Relaxed structures: Fm-3m NiSi2(110) on Fd-3m HfW2(110)

2 cells of NiSi2(110) on 1 of HfW2(110), with [001] along [1-10]; the film is strained by −0.6% and −0.6% in the plane and +0.6% along its normal. The learned potential PET-MAD placed the film on the substrate, for up to three pairs of terminations. DFT then relaxed up to 6 Å on each side of the interface, with the rest of the substrate held and the rest of the film rigid, and the same atoms of each slab alone.

The interface (10 Hf, 14 Ni, 28 Si and 20 W atoms), relaxed in r2SCAN+rVV10:
72
Lattice="5.3444 0 0 0 7.5581 0 0 0 40.32" pbc="T T F"
W 2.672 2.887 7.455
W 1.323 0.93 8.528
W 4.029 0.934 8.531
Hf 0.001 3.698 8.632
Hf 2.674 5.603 8.641
W 0.004 6.622 9.744
W 2.673 2.845 9.918
Hf 2.672 0.001 11.161
Hf 0.001 1.856 11.185
W 1.324 4.751 11.205
W 4.021 4.752 11.206
W 0 6.621 12.541
W 2.673 2.84 12.551
W 1.336 0.945 13.871
W 4.008 0.945 13.871
Hf 0 3.779 13.871
Hf 2.672 5.669 13.871
W 2.67 2.83 15.219
W 0 6.617 15.199
Hf 2.678 0.022 16.568
Hf 0 1.891 16.563
W 1.331 4.713 16.551
W 3.999 4.719 16.553
W 5.337 6.638 17.849
W 2.667 2.846 17.948
Hf 5.316 3.775 19.09
Hf 2.636 5.627 19.148
W 4.079 0.999 19.244
W 1.34 0.926 19.273
Ni 5.208 6.329 20.314
W 2.617 2.761 20.83
Si 3.046 7.438 21.162
Si 1.145 4.724 21.404
Ni 5.258 2.604 21.484
Si 3.991 4.74 21.455
Si 0.654 0.496 21.657
Ni 2.485 0.44 23.35
Si 3.842 2.369 23.262
Ni 2.459 4.29 23.328
Si 1.148 2.397 23.357
Si 1.025 6.202 23.352
Si 3.849 6.172 23.403
Si 3.803 0.501 25.241
Si 3.787 4.26 25.231
Si 1.158 0.501 25.262
Ni 5.14 2.377 25.27
Si 1.156 4.268 25.255
Ni 5.152 6.157 25.295
Ni 2.482 0.49 27.165
Si 1.138 2.381 27.166
Si 3.824 2.381 27.166
Ni 2.482 4.269 27.165
Si 1.138 6.16 27.166
Si 3.824 6.16 27.166
Si 1.136 0.493 29.051
Si 3.825 0.493 29.053
Ni 5.153 2.382 29.056
Si 1.136 4.272 29.051
Si 3.825 4.272 29.053
Ni 5.153 6.161 29.056
Ni 2.479 0.496 30.858
Ni 2.479 4.275 30.858
Si 1.142 2.386 31.011
Si 3.814 2.386 31.01
Si 1.142 6.165 31.011
Si 3.814 6.165 31.01
Ni 5.149 2.395 32.806
Ni 5.149 6.175 32.806
Si 1.224 0.503 32.913
Si 3.726 0.504 32.918
Si 1.224 4.283 32.913
Si 3.726 4.283 32.918

The strained slab of Fm-3m NiSi2(110) alone (14 Ni and 28 Si atoms), relaxed in r2SCAN+rVV10:
42
Lattice="5.3444 0 0 0 7.5581 0 0 0 25.6" pbc="T T F"
Si 1.208 0.526 7.06
Si 3.717 0.526 7.059
Ni 5.135 2.416 7.138
Si 1.208 4.305 7.06
Si 3.717 4.305 7.059
Ni 5.135 6.195 7.138
Si 1.128 2.414 8.94
Si 3.799 2.413 8.941
Si 1.128 6.193 8.94
Si 3.799 6.193 8.941
Ni 2.463 0.524 9.095
Ni 2.464 4.303 9.095
Si 1.124 0.522 10.909
Si 3.804 0.522 10.908
Ni 5.136 2.412 10.89
Si 1.124 4.301 10.909
Si 3.804 4.301 10.908
Ni 5.136 6.191 10.89
Ni 2.465 0.52 12.802
Si 1.121 2.41 12.803
Si 3.807 2.41 12.803
Ni 2.465 4.299 12.802
Si 1.121 6.189 12.803
Si 3.807 6.189 12.803
Si 1.119 0.523 14.688
Si 3.808 0.523 14.69
Ni 5.136 2.412 14.693
Si 1.119 4.302 14.688
Si 3.808 4.302 14.69
Ni 5.136 6.191 14.693
Ni 2.462 0.525 16.495
Ni 2.462 4.304 16.495
Si 1.126 2.416 16.648
Si 3.797 2.416 16.647
Si 1.126 6.195 16.648
Si 3.797 6.194 16.647
Ni 5.132 2.425 18.443
Ni 5.132 6.204 18.443
Si 1.207 0.533 18.55
Si 3.709 0.534 18.555
Si 1.207 4.312 18.55
Si 3.709 4.313 18.555

The interface (10 Hf, 14 Ni, 28 Si and 20 W atoms), relaxed in r2SCAN+rVV10:
72
Lattice="5.3444 0 0 0 7.5581 0 0 0 38.4" pbc="T T F"
W 1.34 4.725 6.795
W 4.012 4.725 6.798
Hf 0.001 1.947 6.875
Hf 2.67 7.497 6.875
W 2.676 2.828 7.953
W 0.001 6.617 7.953
W 1.336 0.944 9.347
W 4.008 0.945 9.347
Hf 0.002 3.809 9.351
Hf 2.672 5.635 9.351
W 2.673 2.828 10.713
W 0 6.619 10.713
Hf 2.672 0 12.033
Hf 0 1.89 12.033
W 1.336 4.724 12.033
W 4.008 4.724 12.033
W 2.672 2.834 13.369
W 0 6.613 13.369
W 1.331 0.932 14.709
W 4.013 0.932 14.709
Hf 0 3.795 14.718
Hf 2.672 5.683 14.73
W 2.671 2.841 15.984
W 5.343 6.631 16.109
Hf 2.671 7.518 17.347
Hf 5.343 1.852 17.374
W 1.329 4.732 17.413
W 4.014 4.731 17.413
W 2.671 2.679 18.498
W 5.343 6.499 18.916
Si 1.404 0.81 19.788
Si 3.936 0.809 19.788
Ni 2.67 6.239 19.937
Si 1.255 4.33 20.01
Si 4.084 4.33 20.01
Ni 2.67 2.539 20.789
Ni 5.342 0.234 21.877
Si 1.392 5.986 21.928
Si 3.948 5.986 21.928
Ni 5.342 4.082 22.065
Si 1.246 2.13 22.313
Si 4.094 2.13 22.313
Si 1.3 0.202 23.94
Si 4.039 0.202 23.94
Si 1.324 4.043 23.997
Si 4.015 4.043 23.997
Ni 2.67 5.912 23.976
Ni 2.669 2.087 24.122
Ni 5.342 0.207 25.916
Si 1.339 2.097 25.917
Si 3.999 2.097 25.917
Ni 5.342 3.986 25.916
Si 1.339 5.876 25.917
Si 3.999 5.876 25.917
Si 1.341 0.21 27.803
Si 3.996 0.21 27.802
Ni 2.669 2.099 27.807
Si 1.341 3.989 27.803
Si 3.996 3.989 27.802
Ni 2.669 5.878 27.807
Ni 5.339 0.212 29.609
Ni 5.339 3.991 29.609
Si 1.33 2.102 29.761
Si 4.003 2.103 29.762
Si 1.33 5.881 29.761
Si 4.003 5.882 29.762
Ni 2.664 2.112 31.557
Ni 2.664 5.891 31.557
Si 1.242 0.22 31.669
Si 4.084 0.22 31.664
Si 1.242 3.999 31.669
Si 4.084 3.999 31.664

The interface (10 Hf, 14 Ni, 28 Si and 20 W atoms), relaxed in r2SCAN+rVV10:
72
Lattice="5.3444 0 0 0 7.5581 0 0 0 40.32" pbc="T T F"
W 2.681 2.999 7.44
W 0.002 6.454 7.436
W 1.341 0.943 8.494
W 4.011 0.941 8.497
Hf 0.003 3.764 8.643
Hf 2.675 5.682 8.639
W 2.675 2.846 9.904
W 0.002 6.604 9.904
Hf 2.672 0.003 11.217
Hf 0 1.887 11.218
W 1.336 4.724 11.28
W 4.009 4.724 11.28
W 2.672 2.834 12.596
W 0 6.613 12.596
W 1.336 0.945 13.932
W 4.008 0.945 13.932
Hf 0 3.779 13.932
Hf 2.672 5.669 13.932
W 2.684 2.81 15.292
W 0.003 6.597 15.256
Hf 2.677 0.005 16.611
Hf 0.023 1.873 16.624
W 1.34 4.684 16.619
W 4.016 4.688 16.625
W 0.004 6.604 17.898
W 2.705 2.809 18.039
Hf 2.632 5.671 19.132
Hf 0.019 3.733 19.223
W 1.377 0.898 19.258
W 4.059 0.885 19.35
Si 0.225 6.299 20.389
Ni 2.006 3.675 21.321
Si 0.494 1.782 21.406
Si 3.28 1.821 21.485
Ni 2.112 7.407 21.491
Si 3.536 5.507 21.579
Si 3.335 3.627 23.295
Si 0.727 3.672 23.255
Si 0.735 7.353 23.323
Ni 4.711 1.728 23.391
Si 3.375 7.381 23.376
Ni 4.706 5.491 23.494
Si 0.699 1.717 25.238
Si 3.396 1.715 25.272
Ni 2.054 3.585 25.268
Si 0.727 5.483 25.271
Si 3.368 5.497 25.296
Ni 2.043 7.397 25.308
Ni 4.724 1.71 27.177
Si 0.721 3.601 27.178
Si 3.38 3.601 27.177
Ni 4.724 5.49 27.177
Si 0.721 7.38 27.178
Si 3.38 7.38 27.177
Si 0.723 1.713 29.064
Si 3.378 1.713 29.063
Ni 2.05 3.602 29.068
Si 0.723 5.492 29.064
Si 3.378 5.492 29.063
Ni 2.05 7.381 29.068
Ni 4.721 1.716 30.869
Ni 4.721 5.495 30.869
Si 0.712 3.606 31.022
Si 3.384 3.607 31.022
Si 0.712 7.385 31.022
Si 3.384 7.386 31.022
Ni 2.046 3.615 32.817
Ni 2.046 7.395 32.817
Si 0.624 1.724 32.929
Si 3.466 1.724 32.925
Si 0.624 5.503 32.929
Si 3.466 5.503 32.925
